Relaxed structures from a DFT study of F on O's site next to a vacancy of Si in SiO2 (P3221)

They can include metastable forms and reference structures, such as a clean host or a free molecule. Learned potentials proposed many of the starting structures, and made any amorphous part.

A periodic cell (FO95Si47, charge +1), relaxed in HSE06:
143
Lattice="-12.4556 4.3147 0 -2.4911 -12.9442 0 7.4733 4.3147 10.9336" pbc="T T T"
Si -1.206 -2.078 0.011
Si -3.582 -6.366 0.05
Si -6.116 -2.046 0.106
O -7.215 2.422 0.636
O -4.711 -10.451 0.697
O -2.146 -6.174 0.744
O -12.208 -6.101 0.684
O -7.207 -6.095 0.683
O -9.638 -1.692 0.683
O -12.244 2.459 0.745
O -12.101 -2.614 0.879
O -4.782 -1.648 0.912
O -2.223 -11.226 1.096
O -4.697 -6.771 1.14
O -9.718 -6.73 1.127
O -2.319 -2.488 1.088
O -9.701 1.749 1.109
O -4.718 1.813 1.119
O -7.225 -2.561 1.156
Si -0.967 -6.592 1.738
Si -3.614 -10.843 1.807
Si -11.16 -6.552 1.825
Si -6.135 -6.528 1.819
Si -8.645 -2.23 1.84
Si -11.135 1.973 1.797
Si -6.155 2.065 1.801
Si -3.648 -2.192 1.926
O -0.474 -4.132 2.263
O -11.522 0.462 2.384
O -11.634 -7.955 2.468
O -6.622 -7.891 2.527
O -9.228 -3.585 2.486
O -1.398 -7.846 2.64
O -4.134 -3.561 2.613
O -6.631 0.738 2.58
O -1.606 0.815 2.651
O -3.397 -9.586 2.791
O -6.028 -5.361 2.926
O -0.676 -5.383 2.85
O 1.476 -1.209 2.939
O -6.047 3.283 2.859
O -11.072 -5.405 2.96
O -8.486 -1.095 2.967
O -3.354 -1.101 3.088
Si -7.626 -8.559 3.598
Si -2.473 -8.558 3.612
Si -10.143 -4.264 3.63
Si -10.063 4.27 3.585
Si -5.096 -4.286 3.681
Si -7.574 0.025 3.677
Si -2.581 0.144 3.73
O -3.439 -7.473 4.3
O -8.582 -7.442 4.254
O -11.069 -3.132 4.315
O 1.45 1.077 4.268
O -3.637 1.217 4.301
O -6.052 -3.201 4.392
O -8.537 1.097 4.392
O -9.126 3.635 4.73
O -1.651 -9.343 4.757
O -4.173 -4.997 4.795
O -9.206 -4.938 4.759
O -6.639 -0.667 4.796
O -4.257 3.708 4.783
O -1.67 -0.315 5.007
F 0.826 -4.989 5.053
Si -8.698 -6.321 5.411
Si 1.318 2.212 5.397
Si -3.672 -6.375 5.458
Si 1.278 -6.407 5.54
Si -6.187 -2.04 5.496
Si -8.718 2.27 5.478
Si -3.796 2.329 5.456
O -7.26 -6.078 6.094
O -2.297 -6.115 6.25
O -9.739 -1.879 6.215
O -4.754 -1.781 6.203
O 2.678 2.448 6.209
O -2.368 2.529 6.22
O -7.338 2.536 6.262
Si -1.3 -0.933 6.414
O 0.16 1.703 6.431
O -4.791 -6.915 6.492
O 2.595 -2.469 6.537
O 0.213 -1.366 6.526
O -7.251 6.118 6.535
O 0.194 -6.945 6.602
O -7.224 -2.491 6.638
O -4.835 1.805 6.56
O -2.248 -2.134 6.865
Si -6.2 -6.579 7.199
Si -1.206 2.021 7.179
Si -1.217 -6.643 7.321
Si -8.659 -2.277 7.334
Si 3.804 2.035 7.291
Si -6.234 2.053 7.325
Si -3.783 -2.185 7.403
Si 1.306 -2.175 7.435
O -1.671 0.366 7.633
O -4.244 5.023 7.912
O -1.747 -8.029 7.975
O -9.099 -3.652 8.035
O -4.112 -3.616 8.022
O 0.704 -3.56 7.982
O -6.671 0.668 8.015
O 3.358 0.666 8.017
O -6.012 -5.421 8.307
O 3.881 -5.411 8.432
O -0.992 2.965 8.448
O 3.947 3.196 8.401
O -1.026 -5.508 8.452
O -3.784 -1.018 8.546
O -6.037 3.179 8.459
O 1.611 -1.187 8.667
Si 2.393 -8.653 9.126
Si -5.076 -4.375 9.085
Si -0.12 -4.358 9.124
Si -2.618 -0.061 9.074
Si -7.606 -0.021 9.137
Si -0.123 4.192 9.122
Si -5.108 4.335 9.084
Si 2.538 0.004 9.235
O -3.208 1.306 9.607
O 1.444 -7.556 9.824
O -5.991 -3.272 9.815
O -1.108 5.264 9.807
O -6.05 5.408 9.818
O -1.075 -3.309 9.894
O 3.957 -3.211 9.864
O 1.614 1.105 9.953
O -1.597 -0.761 10.073
O -4.146 -5.13 10.155
O 0.89 -5.018 10.192
O -6.664 -0.749 10.222
O 0.836 3.573 10.25
O 5.826 3.613 10.241
O -4.081 3.698 10.16
O 3.543 -0.632 10.313
Si -3.529 2.351 10.826
Si 1.336 -6.384 10.926
Si -6.149 -2.106 10.916
Si -1.154 -2.083 10.932
Si -1.177 6.465 10.893

A periodic cell (FO95Si47, charge +1), relaxed in HSE06:
143
Lattice="-12.4556 4.3147 0 -2.4911 -12.9442 0 7.4733 4.3147 10.9336" pbc="T T T"
Si -3.61 -6.412 0.022
Si -1.187 -2.076 0.03
Si -6.097 -2.055 0.102
O -4.726 -10.429 0.711
O -2.148 -6.279 0.665
O -12.218 -6.101 0.685
O -7.189 -6.102 0.668
O -9.654 -1.712 0.692
O -7.261 2.407 0.673
O -12.203 2.535 0.69
O -12.104 -2.702 0.838
O -4.727 -1.691 0.869
O -2.237 -11.215 1.095
O -4.697 -6.797 1.147
O -9.707 -6.689 1.108
O -9.757 1.726 1.13
O -4.74 1.836 1.115
O -7.206 -2.52 1.176
O -2.242 -2.507 1.163
Si -0.968 -6.629 1.685
Si -3.623 -10.825 1.812
Si -11.143 -6.514 1.813
Si -6.135 -6.532 1.821
O 0.092 -4.401 1.802
Si -8.638 -2.211 1.847
Si -11.159 2.099 1.828
Si -6.171 2.07 1.816
Si -3.617 -2.206 1.929
O -11.563 -7.911 2.497
O -6.643 -7.88 2.542
O -9.19 -3.566 2.516
O -0.638 -5.294 2.624
O -4.118 -3.565 2.622
O -6.609 0.735 2.604
O -1.419 -7.792 2.684
O 0.699 -3.496 2.702
O -1.622 0.834 2.653
O -3.39 -9.572 2.8
O -11.07 -5.356 2.933
O -6.023 -5.354 2.915
O 1.49 -1.068 2.926
O -6.065 3.291 2.869
O -8.508 -1.057 2.959
O -3.377 -1.085 3.075
Si -7.645 -8.553 3.612
Si -2.501 -8.524 3.632
Si -10.136 -4.243 3.634
Si -10.025 4.359 3.608
Si -5.103 -4.274 3.678
Si -7.587 0.045 3.685
Si -2.598 0.153 3.724
O -8.605 -7.442 4.272
O -3.494 -7.448 4.296
O -11.076 -3.121 4.311
O -3.651 1.221 4.311
O 1.488 1.179 4.258
O -6.064 -3.175 4.359
O -8.544 1.144 4.369
O -1.687 -9.28 4.802
O -4.207 -4.976 4.821
O -9.227 -4.936 4.772
O -6.688 -0.661 4.826
O -9.138 3.68 4.765
O -4.273 3.711 4.794
O -1.681 -0.319 4.99
F 0.756 -5.016 5.054
Si -8.724 -6.318 5.428
Si 1.306 2.272 5.418
Si -3.705 -6.36 5.469
Si 1.242 -6.418 5.549
Si -6.222 -2.046 5.494
Si -8.73 2.295 5.478
Si -3.812 2.332 5.467
O -7.283 -6.074 6.104
O -2.318 -6.115 6.246
O -9.783 -1.879 6.237
O -4.8 -1.796 6.228
O -2.385 2.532 6.232
O 2.656 2.498 6.246
O -7.351 2.543 6.264
Si -1.319 -0.948 6.392
O 0.146 1.712 6.421
O -4.813 -6.906 6.51
O 2.581 -2.47 6.524
O 0.193 -1.382 6.507
O 0.16 -6.976 6.604
O -7.269 -2.542 6.607
O -4.852 1.806 6.57
O -7.279 6.129 6.552
O -2.277 -2.145 6.836
Si -6.226 -6.576 7.211
Si -1.217 2.015 7.181
Si -1.246 -6.651 7.321
Si -8.688 -2.311 7.329
Si 3.778 2.04 7.314
Si -6.254 2.053 7.33
Si -3.801 -2.204 7.404
Si 1.287 -2.186 7.417
O -1.679 0.352 7.61
O -4.27 5.023 7.914
O -1.793 -8.025 7.981
O 3.323 -7.999 8.033
O -4.117 -3.635 8.033
O 0.688 -3.574 7.96
O -6.697 0.666 8.013
O 3.325 0.66 8.015
O -6.042 -5.417 8.319
O 3.887 -5.456 8.431
O 3.913 3.179 8.444
O -1.04 -5.516 8.451
O -0.995 2.942 8.461
O -6.069 3.183 8.462
O -3.778 -1.042 8.551
O 1.583 -1.2 8.653
Si 2.367 -8.665 9.146
Si -5.091 -4.386 9.097
Si -0.129 -4.364 9.111
Si -2.606 -0.079 9.056
Si -7.629 -0.039 9.127
Si -0.135 4.175 9.138
Si -5.119 4.322 9.089
Si 2.514 -0.017 9.232
O -3.187 1.287 9.591
O 1.436 -7.55 9.838
O -5.995 -3.268 9.819
O 3.884 -3.252 9.828
O -1.079 -3.314 9.887
O -1.126 5.224 9.852
O -6.04 5.395 9.851
O -1.561 -0.763 10.04
O 1.587 1.074 9.963
O -4.077 3.652 10.124
O -4.176 -5.16 10.168
O 0.887 -5.013 10.18
O -6.678 -0.742 10.224
O 0.862 3.563 10.237
O 3.522 -0.666 10.301
O 5.788 3.598 10.266
Si -3.533 2.315 10.815
Si 1.325 -6.371 10.931
Si -6.159 -2.1 10.917
Si -1.136 -2.078 10.913
Si -1.217 6.439 10.921

A periodic cell (FO95Si47, net moment 1 μB), relaxed in HSE06:
143
Lattice="-12.4556 4.3147 0 -2.4911 -12.9442 0 7.4733 4.3147 10.9336" pbc="T T T"
Si -3.651 -6.51 0.001
Si -6.151 -2.144 0.033
Si -8.599 2.182 0.006
Si -11.264 -2.088 0.124
O -12.236 -6.45 0.438
O -4.731 -10.321 0.704
O -7.264 -6.096 0.716
O -12.22 2.47 0.692
O -7.193 2.532 0.709
O -2.274 -6.203 0.765
O -4.792 -1.876 0.848
O -9.838 -1.746 0.783
O -2.292 -11.209 0.975
O -9.733 -6.885 1.099
O -4.788 -6.902 1.073
O -7.335 -2.515 1.059
O -2.265 -2.54 1.09
O -4.704 1.795 1.096
O -9.701 1.888 1.141
O -12.286 -2.626 1.261
Si -11.215 -6.625 1.674
Si -3.643 -10.818 1.789
Si -6.181 -6.575 1.811
Si -8.717 -2.241 1.829
Si -6.126 2.037 1.812
Si -11.135 2.108 1.827
Si -1.238 -6.531 1.949
Si -3.639 -2.291 1.892
O -9.212 -3.605 2.526
O -6.622 0.66 2.489
O -1.68 0.788 2.51
O -11.615 -7.901 2.562
O -6.681 -7.91 2.557
O -11.236 -5.294 2.592
O -11.539 0.763 2.609
O -4.04 -3.648 2.668
O -3.478 -9.663 2.92
O -1.812 -7.701 2.881
O -5.982 -5.401 2.897
O -1.061 -5.229 2.868
O -8.513 -1.104 2.95
O 1.392 -1.001 2.896
O -3.457 -1.098 2.96
O -5.996 3.164 2.952
Si -10.307 -4.313 3.474
Si -7.562 0.002 3.625
Si -2.568 0.059 3.637
Si -10.096 4.357 3.646
Si -7.59 -8.651 3.663
Si -5.09 -4.326 3.691
Si -0.095 -4.229 3.663
Si -2.744 -8.566 3.867
O -11.225 -3.212 4.214
O -6.055 -3.191 4.304
O -8.494 1.127 4.301
O 1.442 1.162 4.349
O -8.592 -7.608 4.364
O -1.029 -3.118 4.358
O -3.562 1.098 4.364
O -9.527 -5.157 4.594
O -3.769 -7.616 4.733
O -1.567 -0.572 4.734
O 0.766 -5.008 4.782
O -6.638 -0.677 4.761
O -9.19 3.62 4.758
O -4.144 3.619 4.77
O -1.786 -9.323 4.919
O -4.29 -5.036 4.901
Si -8.838 -6.378 5.36
Si 1.244 -6.42 5.394
Si -6.167 -2.057 5.447
Si -8.652 2.262 5.434
Si -1.121 -1.94 5.452
Si 1.268 2.244 5.529
Si -3.681 2.256 5.485
Si -3.734 -6.296 5.715
F -7.447 -5.875 5.879
O -9.722 -1.96 5.989
O -2.174 -6.119 6.108
O -4.737 -1.829 6.149
O 0.319 -1.738 6.137
O -7.227 2.543 6.132
O -2.244 2.478 6.173
O 2.69 2.52 6.232
O 0.268 -6.867 6.599
O 2.768 -2.555 6.565
O -7.232 -2.527 6.561
O -2.194 -2.333 6.583
O 0.228 1.684 6.625
O -4.754 1.81 6.608
O -7.26 6.12 6.603
O -4.434 -6.396 7.243
Si -8.701 -2.311 7.185
Si -1.16 -6.569 7.285
Si 1.343 -2.27 7.26
Si -3.633 -2.156 7.274
Si -6.208 2.02 7.266
Si -1.19 2.032 7.308
Si 3.779 2.061 7.33
O -5.511 -5.573 7.747
O -9.143 -3.659 7.947
O 0.823 -3.631 7.941
O -6.718 0.632 7.897
O -4.247 4.663 7.919
O -1.675 -7.898 8.025
O -3.945 -3.521 8.047
O 3.32 0.691 8.035
O -1.701 0.726 8.082
O 3.78 -5.406 8.241
O -1.042 -5.398 8.384
O 1.475 -1.144 8.401
O -3.622 -0.98 8.371
O -1.017 3.215 8.378
O 3.921 3.213 8.448
O -6.146 3.114 8.458
Si -4.908 -4.482 8.884
Si -7.61 -0.143 8.995
Si 2.398 -8.625 9.106
Si -0.104 -4.296 9.082
Si 2.433 -0.084 9.133
Si -0.046 4.248 9.127
Si -2.669 0.039 9.164
Si -5.211 4.21 9.178
O -6.085 -3.631 9.642
O 1.505 -7.485 9.809
O -1.028 -3.177 9.777
O -6.06 5.439 9.765
O 4.027 -3.417 9.906
O -6.626 -1.051 9.889
O -3.614 1.111 9.908
O -4.054 -5.201 10.031
O 1.507 0.937 9.952
O -0.98 5.202 10.011
O 3.418 -0.855 10.145
O 0.974 3.489 10.119
O 0.82 -4.981 10.211
O 5.824 3.632 10.229
O -1.751 -0.703 10.261
O -4.377 3.577 10.403
Si -6.209 -2.377 10.699
Si 1.337 -6.33 10.921
Si -1.201 -2.061 10.926
Si 6.281 2.25 10.918

A periodic cell (FO95Si47, charge -1), relaxed in HSE06:
143
Lattice="-12.4556 4.3147 0 -2.4911 -12.9442 0 7.4733 4.3147 10.9336" pbc="T T T"
Si -8.669 -6.391 0.01
Si -6.174 -2.122 0.056
Si -11.276 -2.041 0.109
O -12.219 -6.41 0.436
O -4.748 -10.304 0.722
O -7.269 -6.107 0.747
O -12.227 2.413 0.663
O -7.205 2.526 0.671
O -4.795 -1.865 0.84
O -9.865 -1.687 0.809
O -2.284 -11.138 0.899
O -2.349 -6.204 0.857
O -4.807 -6.982 1.047
O -2.275 -2.592 0.994
O -9.734 -6.918 1.101
O -7.352 -2.416 1.112
O -4.72 1.8 1.06
O -9.7 1.87 1.137
O -12.306 -2.56 1.252
Si -11.208 -6.614 1.675
Si -3.616 -10.786 1.76
Si -6.163 -6.609 1.813
Si -3.609 -2.293 1.844
Si -6.138 2.046 1.783
Si -11.142 2.095 1.81
Si -8.744 -2.148 1.872
Si -1.251 -6.51 1.973
O -6.627 0.673 2.468
O -1.603 0.809 2.496
O -11.635 -7.879 2.566
O -6.682 -7.917 2.589
O -11.186 -5.277 2.588
O -9.206 -3.525 2.571
O -11.532 0.764 2.623
O -4.015 -3.629 2.652
O -3.443 -9.629 2.885
O -1.744 -7.694 2.937
O -5.924 -5.422 2.878
O -1.075 -5.205 2.891
O -3.366 -1.093 2.886
O 1.397 -1.001 2.864
O -6.024 3.183 2.907
O -8.558 -0.999 2.99
Si -10.274 -4.302 3.494
Si -2.52 0.077 3.603
Si -10.096 4.345 3.648
Si -7.606 -8.675 3.673
Si -5.051 -4.333 3.669
Si -0.088 -4.225 3.678
Si -7.518 0.044 3.663
Si -2.725 -8.562 3.869
O -11.217 -3.236 4.258
O -6.031 -3.232 4.305
O -3.531 1.092 4.316
O 1.423 1.142 4.345
O -8.619 -7.626 4.356
O -1.01 -3.114 4.384
O -8.312 1.198 4.442
O -9.475 -5.159 4.59
O -3.759 -7.617 4.729
O -6.558 -0.725 4.695
O -1.532 -0.562 4.71
O 0.776 -5.018 4.784
O -9.19 3.625 4.76
O -4.182 3.559 4.758
O -1.808 -9.346 4.934
O -4.235 -5.03 4.877
Si -8.856 -6.416 5.372
Si 1.263 -6.419 5.412
Si -6.129 -2.08 5.434
Si -1.088 -1.912 5.454
Si -3.778 2.183 5.506
Si 1.223 2.208 5.534
Si -8.552 2.356 5.55
Si -3.72 -6.295 5.704
F -7.466 -5.959 5.937
O -9.705 -1.943 5.996
O -2.164 -6.123 6.111
O -4.699 -1.88 6.146
O 0.358 -1.711 6.122
O -2.34 2.435 6.216
O 2.623 2.487 6.273
O -7.238 2.815 6.326
O -7.213 -2.533 6.533
O -4.884 1.606 6.5
O 0.285 -6.855 6.62
O 2.798 -2.512 6.6
O -2.149 -2.282 6.603
O 0.154 1.642 6.593
O -7.327 6.114 6.582
O -4.468 -6.399 7.211
Si -8.665 -2.29 7.184
Si -1.15 -6.561 7.29
Si -3.598 -2.151 7.284
Si 1.365 -2.242 7.264
Si -1.245 2.017 7.306
Si 3.742 2.058 7.352
Si -6.119 2.283 7.438
O -5.091 3.768 7.637
O -5.504 -5.513 7.698
O -6.758 0.716 7.769
O -9.121 -3.648 7.93
O 0.821 -3.61 7.923
O -1.669 -7.887 8.031
O -3.865 -3.532 8.054
O -1.695 0.722 8.134
O 3.294 0.721 8.12
O 3.839 -5.402 8.242
O -1.015 3.224 8.341
O -1.044 -5.38 8.377
O 1.442 -1.121 8.416
O -3.618 -0.99 8.395
O 3.914 3.248 8.424
Si -4.891 -4.456 8.862
Si -7.548 -0.052 8.913
Si 2.429 -8.627 9.084
Si -0.09 -4.285 9.068
O -6.57 2.735 9.067
Si -0.054 4.246 9.111
Si 2.391 -0.079 9.188
Si -2.674 0.03 9.2
Si -5.492 3.946 9.183
O -6.047 -3.561 9.595
O -6.047 5.397 9.666
O 1.55 -7.496 9.818
O -1.01 -3.179 9.785
O -6.544 -0.964 9.824
O 4.011 -3.457 9.913
O -4.093 -5.216 10.021
O 1.44 0.932 10.001
O -3.601 1.096 9.96
O -0.999 5.194 9.987
O 0.966 3.494 10.106
O 0.837 -4.989 10.178
O 3.33 -0.861 10.222
O 5.863 3.589 10.171
O -1.752 -0.719 10.29
O -4.349 3.594 10.307
Si -6.178 -2.291 10.642
Si 6.298 2.182 10.835
Si 1.347 -6.328 10.909
Si 3.818 -2.227 10.921
Si -1.145 6.484 10.921

A periodic cell (FO95Si47, charge +1), relaxed in DD-r2SCAN (41.7% exact exchange):
143
Lattice="-12.2604 4.2471 0 -2.4521 -12.7414 0 7.3562 4.2471 10.7833" pbc="T T T"
Si -8.485 -6.271 0.007
Si -1.178 -2.029 0.016
Si -3.523 -6.233 0.06
Si -6.025 -1.99 0.095
O -11.97 -6.004 0.632
O -7.052 -6.001 0.646
O -9.445 -1.671 0.631
O -7.062 2.396 0.594
O -4.594 -10.286 0.651
O -2.077 -6.05 0.705
O -12.005 2.388 0.702
O -4.666 -1.626 0.843
O -11.874 -2.582 0.901
O -2.141 -11.04 1.127
O -2.24 -2.441 1.123
O -9.497 1.704 1.142
O -4.603 1.785 1.149
O -4.582 -6.672 1.174
O -9.524 -6.622 1.162
O -7.073 -2.524 1.178
Si -0.945 -6.506 1.721
Si -3.554 -10.703 1.788
Si -10.98 -6.462 1.803
Si -6.034 -6.455 1.803
Si -8.506 -2.218 1.813
Si -10.94 1.908 1.785
Si -6.053 2.01 1.779
Si -3.597 -2.181 1.898
O -0.461 -4.089 2.28
O -11.334 0.4 2.334
O -11.479 -7.858 2.409
O -9.109 -3.568 2.416
O -6.549 -7.818 2.46
O -4.115 -3.547 2.537
O -6.555 0.675 2.499
O -1.422 -7.764 2.567
O -1.617 0.737 2.561
O -3.391 -9.492 2.819
O -0.667 -5.33 2.846
O -5.974 -5.326 2.935
O 1.424 -1.221 2.93
O -5.993 3.187 2.867
O -10.941 -5.342 2.95
O -8.393 -1.116 2.96
O -3.366 -1.121 3.084
Si -9.945 4.212 3.538
Si -7.542 -8.431 3.555
Si -2.479 -8.424 3.574
Si -10.019 -4.19 3.579
Si -5.063 -4.218 3.635
Si -7.494 0.026 3.621
Si -2.575 0.124 3.672
O -8.475 -7.29 4.169
O -3.43 -7.312 4.207
O -10.919 -3.029 4.219
O 1.386 1.107 4.173
O -3.594 1.226 4.218
O -6.004 -3.108 4.296
O -8.439 1.133 4.276
O -1.659 -9.147 4.744
O -9.097 -4.824 4.726
O -9.026 3.628 4.71
O -4.149 -4.874 4.775
O -6.58 -0.611 4.771
O -4.222 3.679 4.756
O -1.664 -0.303 4.942
F 0.814 -4.844 5.004
Si -8.559 -6.199 5.341
Si 1.3 2.204 5.329
Si 1.271 -6.258 5.45
Si -3.62 -6.249 5.389
Si -6.096 -1.982 5.423
Si -8.575 2.262 5.398
Si -3.728 2.308 5.388
O -7.113 -5.971 5.983
O -2.229 -6.018 6.13
O -9.544 -1.824 6.089
O -4.65 -1.752 6.08
O 2.678 2.414 6.088
O -7.173 2.498 6.123
O -2.293 2.495 6.105
Si -1.267 -0.928 6.322
O -4.686 -6.807 6.448
O 0.239 -1.345 6.416
O 0.197 1.673 6.39
O 0.232 -6.806 6.533
O 2.604 -2.44 6.489
O -4.715 1.761 6.512
O -7.097 6.018 6.486
O -7.077 -2.45 6.592
O -2.188 -2.13 6.78
Si -6.108 -6.497 7.11
Si -1.178 1.983 7.096
Si -1.189 -6.551 7.217
Si -8.525 -2.256 7.237
Si -6.132 1.993 7.221
Si 3.75 1.975 7.197
Si -3.718 -2.182 7.287
Si 1.293 -2.167 7.336
O -1.65 0.349 7.53
O -1.725 -7.934 7.837
O 0.675 -3.543 7.845
O -4.218 4.902 7.769
O 3.258 -7.88 7.879
O -4.082 -3.601 7.88
O -6.609 0.614 7.865
O 3.275 0.605 7.872
O -5.959 -5.38 8.248
O 3.857 3.093 8.337
O -1.046 -5.448 8.371
O 3.783 -5.368 8.368
O -3.729 -1.038 8.432
O -1.006 2.911 8.365
O -5.978 3.084 8.379
O 1.551 -1.206 8.585
Si 2.326 -8.524 9.005
Si -5.04 -4.301 8.971
Si -0.151 -4.287 9.004
Si -2.603 -0.052 8.95
Si -7.526 -0.014 9.019
Si -0.149 4.145 8.998
Si -5.069 4.261 8.961
Si 2.455 0.005 9.108
O -3.21 1.311 9.437
O -5.942 -3.167 9.638
O -1.118 5.246 9.627
O 1.391 -7.409 9.663
O -1.092 -3.211 9.725
O 3.867 -3.105 9.697
O -6 5.352 9.652
O 1.534 1.136 9.754
O -1.598 -0.699 9.98
O -4.128 -4.993 10.082
O 0.844 -4.903 10.092
O -6.589 -0.682 10.131
O 5.724 3.596 10.135
O -4.051 3.674 10.056
O 3.437 -0.57 10.222
O 0.78 3.571 10.155
Si -3.471 2.33 10.673
Si 1.322 -6.265 10.781
Si -6.047 -2.041 10.769
Si -1.153 6.396 10.751

A periodic cell (FO95Si47, net moment 1 μB), relaxed in DD-r2SCAN (41.7% exact exchange):
143
Lattice="-12.2604 4.2471 0 -2.4521 -12.7414 0 7.3562 4.2471 10.7833" pbc="T T T"
Si -3.586 -6.365 0.003
Si -6.038 -2.078 0.034
Si -8.453 2.18 0.004
Si -11.066 -2.022 0.101
O -12.004 -6.334 0.402
O -4.603 -10.149 0.644
O -11.968 2.452 0.632
O -7.023 2.485 0.645
O -2.182 -6.095 0.703
O -7.1 -6.001 0.653
O -9.622 -1.719 0.707
O -4.647 -1.861 0.782
O -2.209 -11.051 1.004
O -9.54 -6.761 1.116
O -4.658 -6.784 1.115
O -7.157 -2.485 1.1
O -2.158 -2.498 1.137
O -4.574 1.779 1.128
O -9.493 1.872 1.175
O -12.04 -2.554 1.265
Si -11.029 -6.544 1.654
Si -3.58 -10.673 1.761
Si -6.078 -6.489 1.783
Si -8.566 -2.224 1.797
Si -6.015 1.988 1.784
Si -10.946 2.056 1.799
Si -1.205 -6.443 1.916
Si -3.56 -2.283 1.874
O -9.102 -3.578 2.449
O -6.541 0.616 2.417
O -1.7 0.732 2.421
O -11.461 -7.84 2.475
O -6.606 -7.827 2.474
O -11.391 0.701 2.509
O -11.085 -5.264 2.62
O -4.001 -3.639 2.601
O -1.814 -7.631 2.778
O -3.459 -9.564 2.924
O -5.942 -5.347 2.894
O -1.084 -5.188 2.885
O -8.417 -1.11 2.933
O 1.338 -1.039 2.91
O -5.944 3.085 2.943
O -3.437 -1.124 2.969
Si -10.171 -4.238 3.438
Si -7.506 -8.51 3.607
Si -5.052 -4.257 3.642
Si -0.12 -4.155 3.607
Si -7.48 0.013 3.567
Si -2.563 0.062 3.585
Si -9.966 4.286 3.596
Si -2.73 -8.435 3.811
O -11.079 -3.116 4.128
O -5.986 -3.091 4.208
O -8.394 1.161 4.2
O 1.395 1.187 4.241
O -8.485 -7.433 4.261
O -1.024 -3.011 4.255
O -3.534 1.125 4.275
O -3.744 -7.469 4.641
O -9.377 -5.004 4.59
O 0.742 -4.876 4.747
O -6.572 -0.616 4.726
O -1.56 -0.505 4.698
O -9.068 3.614 4.738
O -4.113 3.607 4.734
O -1.77 -9.135 4.882
O -4.275 -4.922 4.876
Si 1.222 -6.289 5.32
Si -8.673 -6.239 5.293
Si -6.068 -1.989 5.368
Si -1.088 -1.87 5.373
Si 1.262 2.231 5.445
Si -8.508 2.254 5.361
Si -3.614 2.254 5.412
Si -3.708 -6.187 5.648
F -7.267 -5.769 5.756
O -9.549 -1.925 5.885
O -2.156 -6.015 6.023
O -4.629 -1.769 6.022
O 0.357 -1.695 6.024
O -7.073 2.509 6.016
O -2.166 2.462 6.055
O 2.697 2.477 6.104
O 0.271 -6.75 6.521
O -7.088 -2.48 6.499
O 2.764 -2.519 6.507
O -2.121 -2.284 6.516
O -7.087 6.042 6.549
O 0.265 1.655 6.556
O -4.636 1.792 6.559
Si -8.562 -2.294 7.087
Si -1.159 -6.489 7.186
O -4.39 -6.327 7.16
Si 1.33 -2.255 7.162
Si -3.571 -2.143 7.16
Si -6.1 1.978 7.17
Si -1.163 1.97 7.201
Si 3.739 2.009 7.225
O -5.461 -5.567 7.706
O -9.025 -3.642 7.81
O 0.771 -3.611 7.791
O -3.921 -3.532 7.84
O -6.63 0.593 7.756
O -4.209 4.594 7.767
O -1.684 -7.829 7.872
O 3.259 0.634 7.878
O -1.722 0.652 7.895
O 3.694 -5.354 8.162
O -1.062 -5.36 8.314
O 1.435 -1.171 8.329
O -3.599 -1.036 8.309
O -1.015 3.087 8.328
O -6.074 3.044 8.372
O 3.829 3.126 8.368
Si -4.862 -4.418 8.755
Si -7.525 -0.125 8.873
Si 2.327 -8.488 8.985
Si -0.14 -4.228 8.955
Si 2.365 -0.068 9.003
Si -2.66 0.032 9.027
Si -5.153 4.163 9.04
Si -0.082 4.18 9.01
O -6.014 -3.529 9.472
O 1.446 -7.327 9.637
O -1.053 -3.089 9.603
O -5.987 5.396 9.604
O 3.917 -3.29 9.712
O 1.442 1.001 9.735
O -3.587 1.132 9.722
O -6.56 -0.979 9.815
O -1.022 5.173 9.816
O -4.011 -5.053 9.937
O 0.781 -4.856 10.104
O 3.321 -0.763 10.075
O -1.737 -0.642 10.147
O 0.927 3.513 10.057
O 5.7 3.616 10.13
O -4.302 3.573 10.259
Si -6.102 -2.316 10.556
Si 1.329 -6.201 10.769
Si -1.173 -2.001 10.768
Si 6.201 2.243 10.775
